Relaxed structures: P21/c La2Si2O7(001) on Pnma BaCu2Se2(100)

2 cells of La2Si2O7(001) on 2 of BaCu2Se2(100), with [010] along [010]; the film is strained by −0.9% and −4.5% in the plane and +2.5% along its normal. The learned potential PET-MAD placed the film on the substrate, for up to three pairs of terminations. DFT then relaxed up to 6 Å on each side of the interface, with the rest of the substrate held and the rest of the film rigid, and the same atoms of each slab alone.

The interface (20 Ba, 40 Cu, 24 La, 84 O, 40 Se and 24 Si atoms), relaxed in r2SCAN+rVV10:
232
Lattice="8.3507 0 0 0 10.7516 0 0 0 57.6" pbc="T T F"
Se 3.13 4.969 6.659
Se 7.306 4.969 6.659
Ba 1.041 7.089 7.492
Ba 5.216 7.089 7.492
Ba 3.131 2.05 7.77
Ba 7.306 2.05 7.77
Se 1.044 10.358 8.224
Se 5.219 10.358 8.224
Cu 3.12 4.954 9.088
Cu 7.295 4.954 9.088
Cu 3.131 9.573 9.29
Cu 7.306 9.573 9.29
Se 1.044 3.571 9.791
Se 5.219 3.571 9.791
Se 3.131 7.217 10.112
Se 7.307 7.217 10.112
Cu 1.043 1.117 10.376
Cu 5.219 1.117 10.376
Cu 1.039 5.888 10.685
Cu 5.214 5.888 10.685
Se 3.13 0.394 11.39
Se 7.306 0.394 11.39
Ba 1.044 8.845 12.201
Ba 5.219 8.845 12.201
Ba 3.131 3.469 12.364
Ba 7.307 3.469 12.364
Se 1.044 5.796 13.146
Se 5.219 5.796 13.146
Cu 3.131 0.466 13.921
Cu 7.307 0.466 13.921
Cu 3.131 6.573 14.136
Cu 7.307 6.573 14.136
Se 1.044 1.822 14.454
Se 5.219 1.822 14.454
Se 3.131 8.93 14.866
Se 7.307 8.93 14.866
Cu 1.044 4.179 15.183
Cu 5.219 4.179 15.183
Cu 1.044 10.286 15.399
Cu 5.219 10.286 15.399
Se 3.131 4.955 16.174
Se 7.307 4.955 16.174
Ba 1.044 7.282 16.956
Ba 5.219 7.282 16.956
Ba 3.131 1.906 17.119
Ba 7.307 1.906 17.119
Se 1.044 10.331 17.901
Se 5.219 10.331 17.901
Cu 3.131 4.91 18.676
Cu 7.307 4.91 18.676
Cu 3.131 9.554 18.892
Cu 7.307 9.554 18.892
Se 1.044 3.554 19.209
Se 5.219 3.554 19.209
Se 3.131 7.198 19.621
Se 7.307 7.198 19.621
Cu 1.044 1.197 19.939
Cu 5.219 1.197 19.939
Cu 1.044 5.842 20.154
Cu 5.219 5.842 20.154
Se 3.131 0.42 20.929
Se 7.307 0.42 20.929
Ba 1.044 8.845 21.711
Ba 5.219 8.845 21.711
Ba 3.131 3.469 21.875
Ba 7.307 3.469 21.875
Se 1.044 5.796 22.657
Se 5.219 5.796 22.657
Cu 3.131 0.466 23.431
Cu 7.307 0.466 23.431
Cu 3.131 6.573 23.647
Cu 7.307 6.573 23.647
Se 1.044 1.822 23.965
Se 5.219 1.822 23.965
Se 3.131 8.93 24.377
Se 7.307 8.93 24.377
Cu 1.077 4.144 24.705
Cu 5.209 4.171 24.652
Cu 1.053 10.293 24.903
Cu 5.221 10.251 24.869
Se 7.298 4.915 25.579
Se 3.166 4.948 25.653
Ba 1.05 7.203 26.345
Ba 7.256 1.883 26.536
Ba 5.235 7.258 26.5
Ba 3.21 1.882 26.638
Se 1.139 10.206 27.47
Se 5.249 10.338 27.742
Cu 7.256 4.808 28.104
Cu 3.21 4.868 28.23
Se 1.07 3.51 28.369
Cu 3.179 9.303 28.386
Se 5.223 3.519 28.719
Se 7.376 7.183 28.793
Cu 7.358 9.696 28.754
Cu 0.716 1.03 29.031
Cu 1.031 5.789 29.2
Se 3.224 7.092 29.39
Cu 5.485 1.264 29.487
Cu 5.442 5.814 29.611
O 0.211 1.301 30.819
O 7.681 9.622 30.88
O 0.441 5.848 31.185
La 1.002 8.179 31.291
O 5.902 0.804 31.382
La 1.307 3.256 31.385
Si 7.45 0.342 31.521
O 6.02 5.899 31.605
O 7.615 3.702 31.978
Si 7.46 5.291 31.992
O 5.063 8.952 32.929
La 4.266 0.457 33.004
O 4.814 3.465 32.974
La 4.223 5.835 33.018
O 1.955 9.924 32.972
O 7.875 0.357 33.124
O 1.92 1.738 33.273
O 1.97 4.625 33.276
O 1.833 7.181 33.37
O 7.82 5.873 33.515
Si 1.072 0.381 33.67
Si 1.054 5.845 33.913
Si 5.193 3.258 34.516
Si 5.252 8.664 34.489
O 4.49 7.284 34.937
O 4.472 1.874 35.022
O 6.729 3.28 35.05
O 6.771 8.672 35.063
O 4.406 4.518 35.236
O 4.408 9.891 35.205
O 1.153 0.168 35.273
La 2.255 3.222 35.332
La 2.245 8.646 35.327
O 1.244 5.659 35.488
O 0.45 2.796 36.592
Si 7.244 3.175 36.598
O 0.471 8.204 36.638
Si 7.263 8.55 36.613
La 4.763 0.49 37.242
La 4.763 5.866 37.242
O 6.615 1.94 37.431
O 6.615 7.315 37.431
O 7.009 4.533 37.464
O 7.009 9.909 37.464
O 2.841 1.962 37.584
O 2.463 4.551 37.584
O 2.841 7.337 37.584
O 2.463 9.927 37.584
La 0.578 0.615 37.789
La 0.578 5.991 37.789
Si 3.089 3.321 38.428
Si 3.089 8.697 38.428
O 4.633 3.732 38.453
O 4.633 9.107 38.453
O 5.355 0.904 39.645
O 5.355 6.28 39.645
La 6.409 3.244 39.727
La 6.409 8.62 39.727
O 0.213 1.943 39.862
O 0.213 7.319 39.862
O 2.587 3.192 39.969
O 2.587 8.568 39.969
O 0.298 4.525 40.064
O 0.298 9.901 40.064
Si 1.071 3.176 40.536
Si 1.071 8.552 40.536
Si 5.241 0.673 41.232
Si 5.241 6.049 41.232
O 6.012 4.698 41.706
O 6.012 10.074 41.706
O 3.724 0.661 41.797
O 3.724 6.037 41.797
O 6.102 1.904 41.908
O 6.102 7.279 41.908
La 8.254 0.601 42.044
La 8.254 5.977 42.044
O 0.961 2.947 42.124
O 0.961 8.323 42.124
O 1.677 0.128 43.325
Si 3.223 0.533 43.339
O 1.677 5.504 43.325
Si 3.223 5.909 43.339
La 5.734 3.234 43.98
La 5.734 8.61 43.98
O 3.479 1.89 44.186
O 3.848 4.676 44.18
O 3.479 7.265 44.186
O 3.848 10.052 44.18
O 8.048 1.913 44.338
O 7.655 4.694 44.305
O 8.048 7.289 44.338
O 7.655 10.07 44.305
La 1.552 3.359 44.525
La 1.552 8.735 44.525
O 5.848 1.019 45.14
O 5.848 6.395 45.14
Si 7.402 0.677 45.154
Si 7.402 6.053 45.154
O 5.103 3.589 46.426
O 5.103 8.964 46.426
La 4.078 0.599 46.466
O 1.899 4.731 46.515
La 4.078 5.975 46.466
O 1.899 10.106 46.515
O 7.909 0.569 46.699
O 1.83 1.975 46.681
O 7.909 5.945 46.699
O 1.83 7.351 46.681
Si 1.099 0.617 47.215
Si 1.099 5.992 47.215
Si 5.22 3.393 48.021
Si 5.22 8.769 48.021
O 4.376 2.055 48.488
O 6.756 3.318 48.531
O 4.376 7.431 48.488
O 6.756 8.694 48.531
La 1.985 3.397 48.688
O 4.336 4.616 48.688
La 1.985 8.773 48.688
O 4.336 9.992 48.688
O 1.418 0.444 48.767
O 1.418 5.82 48.767
Si 7.207 3.553 50.138
Si 7.207 8.929 50.138
O 0.415 3.201 50.212
O 0.415 8.577 50.212
La 5.082 0.808 50.451
O 6.887 5.11 50.451
La 5.082 6.184 50.451
O 6.887 10.486 50.451
O 6.147 2.648 50.98
O 6.147 8.024 50.98

The strained slab of P21/c La2Si2O7(001) alone (24 La, 84 O and 24 Si atoms), relaxed in r2SCAN+rVV10:
132
Lattice="8.3507 0 0 0 10.7516 0 0 0 33.6" pbc="T T F"
O 0.184 1.508 6.588
O 7.654 9.774 6.685
O 8.312 6.389 7.067
Si 7.494 0.504 7.291
La 1.17 3.288 7.251
O 5.959 0.95 7.473
O 7.515 3.909 7.654
O 5.737 6.029 7.716
Si 7.242 5.468 7.851
La 7.955 8.352 8.269
O 8.063 0.302 8.917
O 5.509 8.988 8.926
La 4.407 0.582 8.956
O 4.783 3.45 9.042
O 1.96 1.83 9.114
La 4.063 5.806 9.12
O 2.146 9.96 9.136
O 1.789 4.665 9.19
O 7.64 5.859 9.472
Si 1.198 0.456 9.598
O 1.574 7.207 9.667
Si 0.851 5.782 9.977
Si 5.361 8.698 10.491
Si 5.169 3.281 10.588
O 4.498 7.37 10.895
O 4.463 1.899 11.097
O 6.718 3.299 11.091
O 6.884 8.627 11.083
O 1.183 0.395 11.231
O 4.538 9.942 11.157
La 2.185 3.158 11.316
O 4.356 4.543 11.278
La 2.31 8.787 11.321
O 0.951 5.347 11.513
Si 7.262 3.184 12.631
O 0.46 2.778 12.674
O 0.528 8.209 12.658
Si 7.321 8.546 12.662
La 4.779 0.496 13.266
La 4.779 5.872 13.266
O 6.631 1.945 13.456
O 7.025 4.538 13.488
O 6.631 7.321 13.456
O 7.025 9.914 13.488
O 2.857 1.967 13.608
O 2.479 4.556 13.608
O 2.857 7.343 13.608
O 2.479 9.932 13.608
La 0.594 0.62 13.813
La 0.594 5.996 13.813
Si 3.105 3.327 14.452
O 4.648 3.737 14.478
Si 3.105 8.703 14.452
O 4.648 9.113 14.478
O 5.371 0.909 15.669
O 5.371 6.285 15.669
La 6.425 3.249 15.751
La 6.425 8.625 15.751
O 0.229 1.949 15.886
O 0.229 7.324 15.886
O 2.603 3.197 15.993
O 2.603 8.573 15.993
O 0.314 4.53 16.088
O 0.314 9.906 16.088
Si 1.087 3.181 16.56
Si 1.087 8.557 16.56
Si 5.257 0.678 17.257
Si 5.257 6.054 17.257
O 6.028 4.704 17.73
O 6.028 10.079 17.73
O 3.74 0.667 17.821
O 3.74 6.042 17.821
O 6.118 1.909 17.932
O 6.118 7.285 17.932
La 8.27 0.606 18.068
O 0.976 2.953 18.148
La 8.27 5.982 18.068
O 0.976 8.328 18.148
O 1.693 0.134 19.349
O 1.693 5.51 19.349
Si 3.239 0.538 19.363
Si 3.239 5.914 19.363
La 5.749 3.239 20.004
La 5.749 8.615 20.004
O 3.495 1.895 20.21
O 3.864 4.681 20.204
O 3.495 7.271 20.21
O 3.864 10.057 20.204
O 7.671 4.7 20.329
O 7.671 10.075 20.329
O 8.063 1.919 20.362
O 8.063 7.295 20.362
La 1.568 3.364 20.549
La 1.568 8.74 20.549
Si 7.418 0.682 21.178
O 5.864 1.024 21.164
Si 7.418 6.058 21.178
O 5.864 6.4 21.164
O 5.119 3.594 22.45
O 5.119 8.97 22.45
La 4.094 0.604 22.49
O 1.915 4.736 22.539
La 4.094 5.98 22.49
O 1.915 10.112 22.539
O 7.925 0.574 22.723
O 1.846 1.98 22.705
O 7.925 5.95 22.723
O 1.846 7.356 22.705
Si 1.115 0.622 23.24
Si 1.115 5.998 23.24
Si 5.236 3.399 24.045
Si 5.236 8.774 24.045
O 4.392 2.061 24.513
O 4.392 7.437 24.513
O 6.772 3.324 24.555
O 6.772 8.7 24.555
La 2.001 3.403 24.712
O 4.352 4.621 24.712
La 2.001 8.779 24.712
O 4.352 9.997 24.712
O 1.434 0.45 24.791
O 1.434 5.825 24.791
O 0.431 3.207 26.236
Si 7.223 3.559 26.163
O 0.431 8.583 26.236
Si 7.223 8.934 26.163
La 5.098 0.813 26.476
O 6.903 5.115 26.475
La 5.098 6.189 26.476
O 6.903 10.491 26.475
O 6.162 2.653 27.004
O 6.162 8.029 27.004

The interface (20 Ba, 40 Cu, 24 La, 84 O, 40 Se and 24 Si atoms), relaxed in r2SCAN+rVV10:
232
Lattice="8.3507 0 0 0 10.7516 0 0 0 57.6" pbc="T T F"
Ba 3.128 3.75 6.695
Ba 7.303 3.75 6.695
Se 1.042 5.989 6.99
Se 5.217 5.989 6.99
Cu 3.128 7.029 7.485
Cu 7.303 7.029 7.485
Cu 3.134 0.567 8.186
Cu 7.31 0.567 8.186
Se 1.043 1.842 8.241
Se 5.219 1.842 8.241
Se 3.13 9.015 8.745
Se 7.306 9.015 8.745
Cu 1.041 4.359 9.027
Cu 5.216 4.359 9.027
Cu 1.045 10.213 9.31
Cu 5.22 10.213 9.31
Se 3.13 4.92 10.097
Se 7.305 4.92 10.097
Ba 1.041 7.297 10.766
Ba 5.217 7.297 10.766
Ba 3.131 1.909 11.136
Ba 7.306 1.909 11.136
Se 1.044 10.331 11.8
Se 5.219 10.331 11.8
Cu 3.131 4.91 12.574
Cu 7.307 4.91 12.574
Cu 3.131 9.554 12.79
Cu 7.307 9.554 12.79
Se 1.044 3.554 13.108
Se 5.219 3.554 13.108
Se 3.131 7.198 13.52
Se 7.307 7.198 13.52
Cu 1.044 1.197 13.837
Cu 5.219 1.197 13.837
Cu 1.044 5.842 14.053
Cu 5.219 5.842 14.053
Se 3.131 0.42 14.828
Se 7.307 0.42 14.828
Ba 1.044 8.845 15.61
Ba 5.219 8.845 15.61
Ba 3.131 3.469 15.773
Ba 7.307 3.469 15.773
Se 1.044 5.796 16.555
Se 5.219 5.796 16.555
Cu 3.131 0.466 17.329
Cu 7.307 0.466 17.329
Cu 3.131 6.573 17.546
Cu 7.307 6.573 17.546
Se 1.044 1.822 17.863
Se 5.219 1.822 17.863
Se 3.131 8.93 18.275
Se 7.307 8.93 18.275
Cu 1.044 4.179 18.592
Cu 5.219 4.179 18.592
Cu 1.044 10.286 18.808
Cu 5.219 10.286 18.808
Se 3.131 4.955 19.583
Se 7.307 4.955 19.583
Ba 1.044 7.282 20.365
Ba 5.219 7.282 20.365
Ba 3.131 1.906 20.528
Ba 7.307 1.906 20.528
Se 1.044 10.331 21.31
Se 5.219 10.331 21.31
Cu 3.131 4.91 22.085
Cu 7.307 4.91 22.085
Cu 3.131 9.554 22.301
Cu 7.307 9.554 22.301
Se 1.044 3.554 22.618
Se 5.219 3.554 22.618
Se 3.131 7.198 23.03
Se 7.307 7.198 23.03
Cu 1.044 1.197 23.348
Cu 5.219 1.197 23.348
Cu 1.044 5.842 23.564
Cu 5.219 5.842 23.564
Se 7.307 0.414 24.345
Se 3.132 0.46 24.342
Ba 5.185 8.859 24.936
Ba 1.069 8.855 24.981
Ba 7.289 3.401 25.411
Ba 3.132 3.435 25.489
Se 0.969 5.773 26.027
Se 5.261 5.827 26.022
Cu 7.326 6.796 26.663
Cu 7.326 0.407 26.856
Cu 3.127 0.493 26.881
Cu 3.066 6.394 26.972
Se 1.013 1.694 27.491
Se 5.267 1.569 27.605
Se 3.062 8.768 27.632
Cu 5.166 9.985 27.842
Se 7.381 8.859 27.936
Cu 1.097 10.132 27.936
Se 3.152 4.533 28.724
Ba 5.227 6.959 29.147
Cu 5.202 3.36 29.172
Cu 1.451 2.891 29.431
Ba 1.04 6.551 29.702
Se 6.982 4.4 30.364
O 4.383 9.1 30.623
La 5.292 0.355 31.038
O 4.234 2.582 30.96
O 3.353 6.814 31.014
O 1.628 8.715 31.256
O 1.573 2.726 31.466
Si 3.196 8.382 31.469
La 4.296 4.916 31.843
Si 2.978 2.041 31.864
O 3.239 0.477 31.951
O 0.977 6.177 32.724
La 8.033 2.866 32.853
O 0.466 0.393 32.967
O 5.642 6.761 33.036
La 0.12 8.553 32.958
O 6.128 9.403 33.026
O 3.571 8.477 33.085
O 5.863 1.534 33.173
O 3.387 2.833 33.311
Si 5.117 8.212 33.569
O 5.681 4.036 33.653
Si 4.904 2.636 33.941
Si 0.944 5.786 34.276
Si 0.825 0.365 34.533
O 0.096 4.43 34.627
O 2.373 0.372 35.017
O 2.422 5.681 34.969
O 0.112 7.003 35.023
O 0.149 9.73 35.094
O 8.334 1.62 35.153
La 6.282 5.781 35.221
O 5.283 8.179 35.194
La 6.197 0.092 35.251
O 4.871 2.222 35.465
O 4.467 5.181 36.487
Si 2.907 5.548 36.529
Si 2.906 0.182 36.55
O 4.445 10.499 36.601
La 0.408 2.867 37.177
La 0.408 8.243 37.177
O 2.654 1.534 37.399
O 2.26 4.316 37.367
O 2.654 6.91 37.399
O 2.26 9.692 37.367
O 6.459 1.552 37.519
O 6.836 4.338 37.519
O 6.459 6.928 37.519
O 6.836 9.714 37.519
La 4.573 2.992 37.724
La 4.573 8.368 37.724
Si 7.085 0.323 38.363
O 0.277 0.733 38.389
Si 7.085 5.698 38.363
O 0.277 6.109 38.389
O 1 3.281 39.58
O 1 8.656 39.58
La 2.054 0.245 39.662
La 2.054 5.621 39.662
O 4.208 4.32 39.797
O 4.208 9.696 39.797
O 6.582 0.193 39.905
O 6.582 5.569 39.905
O 4.293 1.526 39.999
O 4.293 6.902 39.999
Si 5.067 0.177 40.471
Si 5.067 5.553 40.471
Si 0.886 3.05 41.168
Si 0.886 8.425 41.168
O 1.656 1.699 41.641
O 1.656 7.075 41.641
O 7.719 3.038 41.732
O 7.719 8.414 41.732
O 1.747 4.28 41.843
O 1.747 9.656 41.843
La 3.898 2.978 41.979
La 3.898 8.354 41.979
O 4.956 5.324 42.059
O 4.956 10.7 42.059
O 5.673 2.505 43.26
Si 7.218 2.909 43.275
O 5.673 7.881 43.26
Si 7.218 8.285 43.275
La 1.378 0.235 43.915
La 1.378 5.611 43.915
O 7.844 1.677 44.115
O 7.474 4.266 44.121
O 7.844 7.053 44.115
O 7.474 9.642 44.121
O 3.3 1.695 44.24
O 3.3 7.071 44.24
O 3.692 4.29 44.273
O 3.692 9.666 44.273
La 5.547 0.36 44.46
La 5.547 5.736 44.46
Si 3.047 3.054 45.089
O 1.492 3.396 45.075
Si 3.047 8.43 45.089
O 1.492 8.771 45.075
O 0.747 0.59 46.361
La 8.073 2.976 46.401
O 0.747 5.965 46.361
La 8.073 8.352 46.401
O 5.895 1.732 46.45
O 5.895 7.107 46.45
O 3.554 2.946 46.634
O 5.826 4.352 46.616
O 3.554 8.321 46.634
O 5.826 9.728 46.616
Si 5.094 2.993 47.151
Si 5.094 8.369 47.151
Si 0.865 0.394 47.956
Si 0.865 5.77 47.956
O 0.02 4.432 48.424
O 0.02 9.808 48.424
O 2.401 0.319 48.466
O 2.401 5.695 48.466
La 5.98 0.399 48.623
O 8.331 1.617 48.623
La 5.98 5.774 48.623
O 8.331 6.993 48.623
O 5.413 2.821 48.703
O 5.413 8.197 48.703
O 4.41 0.203 50.147
Si 2.852 0.554 50.074
O 4.41 5.578 50.147
Si 2.852 5.93 50.074
O 2.532 2.111 50.386
La 0.727 3.185 50.386
O 2.532 7.487 50.386
La 0.727 8.561 50.386
O 1.791 5.025 50.915
O 1.791 10.401 50.915

The interface (20 Ba, 40 Cu, 24 La, 84 O, 40 Se and 24 Si atoms), relaxed in r2SCAN+rVV10:
232
Lattice="8.3507 0 0 0 10.7516 0 0 0 57.6" pbc="T T F"
Cu 3.131 0.571 6.686
Cu 7.306 0.571 6.686
Se 1.043 1.733 6.78
Se 5.218 1.733 6.78
Cu 3.126 6.702 7.066
Cu 7.302 6.702 7.066
Se 3.131 8.948 7.248
Se 7.306 8.948 7.248
Cu 1.043 3.889 7.748
Cu 5.219 3.889 7.748
Cu 1.043 10.225 7.837
Cu 5.218 10.225 7.837
Se 3.131 4.876 8.418
Se 7.307 4.876 8.418
Ba 1.04 7.314 9.45
Ba 5.216 7.314 9.45
Ba 3.131 1.835 9.578
Ba 7.306 1.835 9.578
Se 1.044 10.33 10.358
Se 5.219 10.33 10.358
Cu 3.128 4.884 11.097
Cu 7.304 4.884 11.097
Cu 3.131 9.554 11.302
Cu 7.307 9.554 11.302
Se 1.044 3.554 11.62
Se 5.219 3.554 11.62
Se 3.131 7.198 12.032
Se 7.307 7.198 12.032
Cu 1.044 1.197 12.349
Cu 5.219 1.197 12.349
Cu 1.044 5.842 12.565
Cu 5.219 5.842 12.565
Se 3.131 0.42 13.34
Se 7.307 0.42 13.34
Ba 1.044 8.845 14.122
Ba 5.219 8.845 14.122
Ba 3.131 3.469 14.285
Ba 7.307 3.469 14.285
Se 1.044 5.796 15.067
Se 5.219 5.796 15.067
Cu 3.131 0.466 15.842
Cu 7.307 0.466 15.842
Cu 3.131 6.573 16.058
Cu 7.307 6.573 16.058
Se 1.044 1.822 16.375
Se 5.219 1.822 16.375
Se 3.131 8.93 16.787
Se 7.307 8.93 16.787
Cu 1.044 4.179 17.104
Cu 5.219 4.179 17.104
Cu 1.044 10.286 17.32
Cu 5.219 10.286 17.32
Se 3.131 4.955 18.095
Se 7.307 4.955 18.095
Ba 1.044 7.282 18.877
Ba 5.219 7.282 18.877
Ba 3.131 1.906 19.04
Ba 7.307 1.906 19.04
Se 1.044 10.331 19.822
Se 5.219 10.331 19.822
Cu 3.131 4.91 20.597
Cu 7.307 4.91 20.597
Cu 3.131 9.554 20.813
Cu 7.307 9.554 20.813
Se 1.044 3.554 21.13
Se 5.219 3.554 21.13
Se 3.131 7.198 21.542
Se 7.307 7.198 21.542
Cu 1.044 1.197 21.86
Cu 5.219 1.197 21.86
Cu 1.044 5.842 22.076
Cu 5.219 5.842 22.076
Se 3.131 0.42 22.85
Se 7.307 0.42 22.85
Ba 1.044 8.845 23.632
Ba 5.219 8.845 23.632
Ba 3.126 3.477 23.828
Ba 7.323 3.458 23.792
Se 1.042 5.744 24.618
Se 5.27 5.783 24.683
Cu 7.232 0.455 25.293
Cu 7.366 6.715 25.308
Cu 3.035 0.499 25.361
Cu 3.105 6.476 25.672
Se 5.182 1.88 25.785
Se 1.01 1.798 25.983
Se 3.042 8.897 26.189
Se 7.409 8.957 26.244
Cu 5.113 10.309 26.601
Cu 1.063 4.181 26.796
Cu 5.398 4.156 26.787
Cu 1.049 10.269 27.07
Se 3.247 4.948 27.665
Ba 5.443 7.277 28.067
Se 7.536 4.806 28.232
Ba 7.022 1.616 28.371
Ba 3.002 1.95 28.785
Ba 1.667 7.475 28.817
Se 4.8 10.182 28.945
Se 0.717 10.401 29.666
O 5.643 2.277 30.556
O 5.707 7.46 30.645
O 2.996 7.282 31.223
La 6.639 4.334 31.288
O 3.122 2.087 31.446
O 4.69 5.186 31.403
La 6.473 9.646 31.366
Si 4.511 6.783 31.542
Si 4.661 1.67 31.724
O 4.805 0.106 32.03
La 1.441 1.607 32.915
O 2.128 4.998 32.899
O 7.352 5.878 33.049
La 1.433 7.231 33.023
O 2.034 9.95 32.961
O 7.433 0.526 33.076
O 5.258 2.377 33.117
O 7.724 3.063 33.149
O 4.947 7.246 33.102
O 7.373 8.418 33.334
Si 6.713 1.872 33.682
Si 6.466 7.096 33.725
Si 2.375 4.607 34.431
Si 2.376 9.895 34.52
O 1.69 3.186 34.854
O 3.9 4.663 35.001
O 3.918 9.981 35.007
O 1.636 8.551 35.076
O 1.578 0.436 35.157
O 1.513 5.804 35.2
O 6.769 1.699 35.279
La 7.745 4.553 35.261
O 6.509 6.843 35.31
La 7.735 9.986 35.255
Si 4.404 4.517 36.546
O 5.961 4.141 36.573
O 5.973 9.546 36.563
Si 4.41 9.885 36.562
La 1.909 1.828 37.184
La 1.909 7.204 37.184
O 4.155 0.495 37.405
O 3.761 3.277 37.373
O 4.155 5.871 37.405
O 3.761 8.653 37.373
O 7.96 0.513 37.525
O 8.337 3.299 37.525
O 7.96 5.889 37.525
O 8.337 8.675 37.525
La 6.075 1.953 37.731
La 6.075 7.329 37.731
Si 0.235 4.659 38.37
O 1.778 5.07 38.395
Si 0.235 10.035 38.37
O 1.778 10.445 38.395
O 2.501 2.242 39.587
O 2.501 7.617 39.587
La 3.555 4.582 39.669
La 3.555 9.957 39.669
O 5.709 3.281 39.803
O 5.709 8.657 39.803
O 8.084 4.53 39.911
O 8.084 9.906 39.911
O 5.794 0.487 40.005
O 5.794 5.863 40.005
Si 6.568 4.514 40.478
Si 6.568 9.89 40.478
Si 2.387 2.011 41.174
Si 2.387 7.386 41.174
O 3.158 0.66 41.648
O 3.158 6.036 41.648
O 0.87 1.999 41.739
O 0.87 7.375 41.739
O 3.248 3.241 41.85
O 3.248 8.617 41.85
La 5.4 1.939 41.986
La 5.4 7.315 41.986
O 6.457 4.285 42.065
O 6.457 9.661 42.065
O 7.174 1.466 43.267
Si 0.369 1.871 43.281
O 7.174 6.842 43.267
Si 0.369 7.246 43.281
La 2.879 4.572 43.921
La 2.879 9.947 43.921
O 0.994 0.638 44.122
O 0.625 3.228 44.128
O 0.994 6.014 44.122
O 0.625 8.603 44.128
O 4.801 0.656 44.247
O 4.801 6.032 44.247
O 5.194 3.251 44.279
O 5.194 8.627 44.279
La 7.048 4.697 44.467
La 7.048 10.073 44.467
Si 4.548 2.015 45.096
O 2.994 2.357 45.081
Si 4.548 7.391 45.096
O 2.994 7.732 45.081
La 1.224 1.937 46.407
O 2.249 4.927 46.367
La 1.224 7.313 46.407
O 2.249 10.302 46.367
O 7.396 0.693 46.457
O 7.396 6.069 46.457
O 5.055 1.907 46.641
O 7.327 3.313 46.623
O 5.055 7.282 46.641
O 7.327 8.689 46.623
Si 6.596 1.954 47.157
Si 6.596 7.33 47.157
Si 2.366 4.731 47.962
Si 2.366 10.107 47.962
O 1.522 3.393 48.43
O 1.522 8.769 48.43
O 3.902 4.656 48.473
O 3.902 10.032 48.473
O 1.482 0.578 48.629
La 7.481 4.735 48.63
O 1.482 5.954 48.629
La 7.481 10.111 48.63
O 6.915 1.782 48.709
O 6.915 7.158 48.709
Si 4.353 4.891 50.08
Si 4.353 10.267 50.08
O 5.912 4.539 50.154
O 5.912 9.915 50.154
O 4.033 1.072 50.392
La 2.228 2.146 50.393
O 4.033 6.448 50.392
La 2.228 7.522 50.393
O 3.293 3.986 50.922
O 3.293 9.362 50.922
